Relaxed structures from a DFT study of these cases:
- bulk polar (Pca21) HfO2; stress-free
- bulk rock-salt NbN; stress-free
- a shorted capacitor of polar (Pca21) HfO2 (001) between N-ended NbN(111) electrodes; 8 cation planes thick, rock-salt NbN strained to fit the film, abrupt single-domain model

They can include metastable forms, forms that only their symmetry keeps from distorting, and reference structures, such as a clean host or a free molecule. Many lattices were held, and may come from another functional. Learned potentials proposed many of the starting structures, and made any amorphous part.

A periodic stack of film and electrode (48 Hf, 40 N, 30 Nb and 96 O atoms), relaxed in r2SCAN+rVV10 with its third lattice vector free:
214
Lattice="5.2214 0 0 0 15.0354 0 -0.829 6.0408 30.7559" pbc="T T T"
O 3.523 5.975 0.366
O 0.915 11.538 0.405
O 3.331 0.922 0.801
O 0.733 1.572 0.797
O 4.041 3.556 0.91
O 1.414 13.973 0.919
O 1.463 3.911 1.141
O 1.056 6.4 1.102
O 3.622 11.074 1.058
O 4.069 13.59 1.121
O 4.005 8.57 1.213
O 1.394 8.939 1.211
Hf 2.717 5.064 2.395
Hf 0.127 12.491 2.4
Hf 0.081 2.607 2.478
Hf 2.686 14.928 2.476
Hf 0.216 7.645 2.603
Hf 2.826 9.882 2.604
O 4.487 5.925 3.088
O 1.89 11.613 3.092
O 4.432 0.912 3.168
O 1.818 1.581 3.178
O 1.938 6.648 3.341
O 4.553 10.888 3.312
O 3.722 3.606 3.589
O 1.15 3.996 3.646
O 3.766 13.544 3.644
O 1.116 13.93 3.597
O 3.867 8.526 3.809
O 1.255 9.011 3.806
Hf 2.386 2.598 4.959
Hf 5.01 4.941 4.978
Hf 2.402 12.602 4.98
Hf 4.996 14.946 4.961
Hf 2.421 7.612 5.133
Hf 5.033 9.933 5.123
O 0.632 1.632 5.617
O 3.245 15.912 5.617
O 3.274 5.883 5.678
O 0.617 6.657 5.672
O 3.232 10.886 5.665
O 0.661 11.663 5.671
O 3.955 3.537 6.181
O 1.338 3.983 6.197
O 3.949 13.561 6.199
O 1.345 14.009 6.183
O 3.947 8.561 6.323
O 1.335 8.99 6.322
Hf 0.142 2.59 7.494
Hf 2.756 4.903 7.516
Hf 0.146 12.643 7.516
Hf 2.753 14.954 7.496
Hf 0.138 7.598 7.585
Hf 2.75 9.949 7.584
O 1.915 1.651 8.108
O 1.931 6.656 8.135
O 4.542 10.892 8.135
O 4.525 15.894 8.109
O 4.52 5.859 8.155
O 1.911 11.689 8.151
O 3.824 3.523 8.74
O 1.213 3.977 8.74
O 3.824 13.569 8.743
O 1.214 14.023 8.743
O 3.827 8.558 8.803
O 1.216 8.99 8.802
Hf 2.395 2.586 10.029
Hf -0.21 4.898 10.029
Hf 2.399 12.648 10.033
Hf -0.215 14.957 10.032
Hf 2.408 7.6 10.055
Hf -0.203 9.948 10.056
O 3.235 5.848 10.626
O 0.608 6.669 10.608
O 3.217 10.876 10.607
O 0.621 11.7 10.625
O 3.214 15.866 10.588
O 0.603 16.716 10.587
O 3.934 3.523 11.278
O 1.32 3.989 11.275
O 3.935 8.55 11.29
O 1.325 8.997 11.289
O 3.93 13.556 11.279
O 1.322 14.024 11.281
Hf 2.767 4.904 12.534
Hf 0.143 7.597 12.518
Hf 2.752 9.952 12.522
Hf 0.155 12.641 12.542
Hf 0.161 2.598 12.551
Hf 2.772 14.948 12.554
O 1.977 6.724 13.021
O 4.586 10.819 13.02
O 4.612 15.813 12.981
O 1.999 16.771 12.983
O 4.565 5.835 13.084
O 1.961 11.721 13.066
O 3.861 3.535 13.796
O 1.257 4.033 13.809
O 3.861 8.529 13.794
O 1.241 9.016 13.793
O 3.869 13.519 13.813
O 1.254 14.018 13.8
Hf 2.396 7.584 14.931
Hf -0.229 9.972 14.944
Hf -0.228 4.929 15.037
Hf 2.382 12.61 15.032
Hf -0.21 14.987 14.986
Hf 2.395 17.599 14.986
O 3.09 15.695 15.192
O 0.474 16.893 15.197
O 0.516 6.833 15.33
O 3.099 10.686 15.309
O 0.445 11.819 15.332
O 3.07 5.745 15.382
O 3.911 3.439 16.29
O 1.291 14.113 16.302
O 1.282 4.049 16.362
O 3.753 8.492 16.396
O 1.17 9.027 16.375
O 3.898 13.507 16.367
O 2.076 11.955 17.179
O 4.734 15.685 17.203
O 2.124 16.913 17.182
O 4.678 5.607 17.26
Hf 0.046 7.471 17.268
Hf 2.63 10.082 17.296
Hf 2.822 15.098 17.305
Hf 0.206 17.501 17.319
Hf 2.854 4.84 17.41
Hf 0.232 12.688 17.395
O 4.578 10.779 17.598
O 1.931 6.666 17.716
N 3.599 18.539 19.242
N 0.701 8.176 19.329
N 1.207 10.973 19.345
N 0.958 13.878 19.252
N 1.025 4.845 19.437
N 3.351 9.246 19.356
N 3.674 12.463 19.398
N 0.864 17.006 19.448
N 3.68 6.374 19.518
N 3.409 15.427 19.48
Nb 4.548 10.798 19.63
Nb 1.797 6.584 19.743
Nb 1.601 15.337 20.445
Nb 1.983 18.371 20.373
Nb 4.506 4.885 20.635
Nb 1.976 12.443 20.592
Nb 4.378 13.991 20.577
Nb 4.387 16.895 20.606
Nb 4.387 7.896 20.664
Nb 1.807 9.547 20.667
N 0.281 6.467 21.67
N -0.006 9.626 21.683
N 2.728 4.819 21.818
N 2.585 7.848 21.803
N 0.132 12.388 21.76
N 2.591 17.006 21.838
N 2.706 10.954 21.941
N 2.633 14.089 21.918
N 0.068 18.431 21.93
N 0.071 15.396 21.955
Nb 3.628 6.372 23.048
Nb 0.968 5.061 23.062
Nb 0.811 7.958 23.092
Nb 3.659 9.381 23.094
Nb 3.628 12.498 23.112
Nb 0.8 10.955 23.206
Nb 3.549 15.649 23.201
Nb 0.897 16.92 23.246
Nb 0.906 13.808 23.272
Nb 3.502 18.389 23.348
N 1.76 6.489 24.345
N 4.51 4.892 24.412
N 1.821 9.456 24.36
N 4.437 10.942 24.449
N 4.354 13.986 24.415
N 1.83 15.438 24.438
N 1.812 18.53 24.418
N 4.32 7.898 24.465
N 1.809 12.383 24.476
N 4.333 17.028 24.653
Nb 2.947 11.011 25.62
Nb 0.027 15.468 25.623
Nb -0.207 6.397 25.747
Nb 2.496 8.048 25.658
Nb 2.561 13.924 25.725
Nb 0.36 18.42 25.687
N 3.43 9.417 26.842
N 3.459 6.52 26.858
N 0.911 7.758 26.882
N 3.546 12.418 26.927
N 0.943 14.02 26.923
N 0.916 16.968 26.895
N 0.852 19.977 26.926
N 3.589 15.27 26.993
Nb 1.83 6.102 28.045
Nb -0.68 13.667 27.998
Nb -0.678 8.444 28.155
Nb 2.025 15.943 28.162
O 0.321 6.724 29.224
O 2.987 7.789 29.232
N 0.138 9.619 29.313
N 2.818 17.161 29.29
O 0.124 12.543 29.407
O 3.057 14.372 29.395
O 0.471 15.194 29.362
O 2.682 20.058 29.405
Hf 4.157 6.086 30.727
Hf 1.565 8.519 30.705
Hf -0.716 11.058 30.741
Hf 1.533 13.638 30.691
Hf 4.149 15.969 30.671
Hf 1.881 18.516 30.739
